Relaxed crystal structures

Co6NS8 (Cm), no spin, relaxed in r2SCAN:
{"group": "Cm", "cell": {"a": 10.986, "b": 6.791, "c": 6.666, "beta": 123.19}, "sites": [["Co", "2a", 0, 0, 0], ["Co", "2a", 0.0098, 0, 0.5205], ["Co", "2a", 0.4032, 0, 0.1204], ["Co", "2a", 0.6016, 0, 0.8658], ["Co", "4b", 0.2505, 0.2459, 0.504], ["N", "2a", 0.5472, 0, 0.0662], ["S", "2a", 0.2443, 0, 0.7248], ["S", "2a", 0.2488, 0, 0.2567], ["S", "2a", 0.7271, 0, 0.2781], ["S", "2a", 0.7503, 0, 0.7375], ["S", "4b", 0.0044, 0.2117, 0.2656], ["S", "4b", 0.4884, 0.2793, 0.7333]]}

Co24CS32 (R-3m), no spin, relaxed in r2SCAN:
{"group": "R-3m", "cell": {"a": 13.217, "c": 15.931}, "sites": [["Co", "6c", 0, 0, 0.1047], ["Co", "18h", 0.1658, 0.8342, 0.4579], ["Co", "3b", 0, 0, 0.5], ["Co", "9d", 0.5, 0, 0.5], ["Co", "18h", 0.918, 0.082, 0.3308], ["Co", "18f", 0.2536, 0, 0], ["S", "6c", 0, 0, 0.2526], ["S", "18h", 0.1649, 0.8351, 0.5914], ["S", "18h", 0.9063, 0.0937, 0.0796], ["S", "18h", 0.0778, 0.9222, 0.4136], ["S", "36i", 0.0803, 0.6587, 0.4148], ["C", "3a", 0, 0, 0]]}

Co24OS32 (R-3m), no spin, relaxed in r2SCAN:
{"group": "R-3m", "cell": {"a": 13.205, "c": 15.916}, "sites": [["Co", "6c", 0, 0, 0.1115], ["Co", "18h", 0.1657, 0.8343, 0.4577], ["Co", "3b", 0, 0, 0.5], ["Co", "9d", 0.5, 0, 0.5], ["Co", "18h", 0.9181, 0.0819, 0.3305], ["Co", "18f", 0.2518, 0, 0], ["S", "6c", 0, 0, 0.2509], ["S", "18h", 0.1652, 0.8348, 0.5916], ["S", "18h", 0.9066, 0.0934, 0.0811], ["S", "18h", 0.0778, 0.9222, 0.4133], ["S", "36i", 0.0795, 0.6583, 0.4149], ["O", "3a", 0, 0, 0]]}

Co3S4 (Fd-3m), relaxed in BEEF-vdW:
{"group": "Fd-3m", "origin": 2, "cell": {"a": 9.462}, "sites": [["Co", "8a", 0.125, 0.125, 0.125], ["Co", "16d", 0.5, 0.5, 0.5], ["S", "32e", 0.2604, 0.2604, 0.2604]]}

Co24OS32 (Cm), no spin, relaxed in r2SCAN:
{"group": "Cm", "cell": {"a": 13.193, "b": 13.286, "c": 9.135, "beta": 90.88}, "sites": [["Co", "2a", 0, 0, 0], ["Co", "2a", 0.1108, 0, 0.6094], ["Co", "2a", 0.2399, 0, 0.2127], ["Co", "2a", 0.3638, 0, 0.5962], ["Co", "2a", 0.4909, 0, 0.9736], ["Co", "2a", 0.615, 0, 0.601], ["Co", "2a", 0.739, 0, 0.2261], ["Co", "2a", 0.866, 0, 0.6076], ["Co", "4b", 0.1141, 0.2513, 0.1016], ["Co", "4b", 0.2384, 0.1241, 0.8495], ["Co", "4b", 0.2397, 0.2505, 0.4774], ["Co", "4b", 0.2428, 0.3758, 0.8528], ["Co", "4b", 0.3633, 0.2481, 0.0991], ["Co", "4b", 0.4881, 0.3732, 0.3542], ["Co", "4b", 0.4889, 0.1236, 0.3501], ["Co", "4b", 0.489, 0.2484, 0.7253], ["O", "2a", 0.1054, 0, 0.1479], ["S", "2a", 0.0932, 0, 0.332], ["S", "2a", 0.1231, 0, 0.8437], ["S", "2a", 0.3556, 0, 0.8421], ["S", "2a", 0.3728, 0, 0.3501], ["S", "2a", 0.6061, 0, 0.3558], ["S", "2a", 0.6254, 0, 0.8466], ["S", "2a", 0.8622, 0, 0.8553], ["S", "2a", 0.8718, 0, 0.3611], ["S", "4b", 0.1048, 0.251, 0.3476], ["S", "4b", 0.1245, 0.2516, 0.8545], ["S", "4b", 0.2374, 0.1147, 0.601], ["S", "4b", 0.2392, 0.3665, 0.0978], ["S", "4b", 0.2404, 0.3843, 0.607], ["S", "4b", 0.2426, 0.1395, 0.0925], ["S", "4b", 0.3557, 0.2489, 0.8522], ["S", "4b", 0.3723, 0.2483, 0.3477], ["S", "4b", 0.4833, 0.356, 0.1085], ["S", "4b", 0.4894, 0.1152, 0.5958], ["S", "4b", 0.4895, 0.1322, 0.1044], ["S", "4b", 0.4898, 0.3835, 0.5996]]}
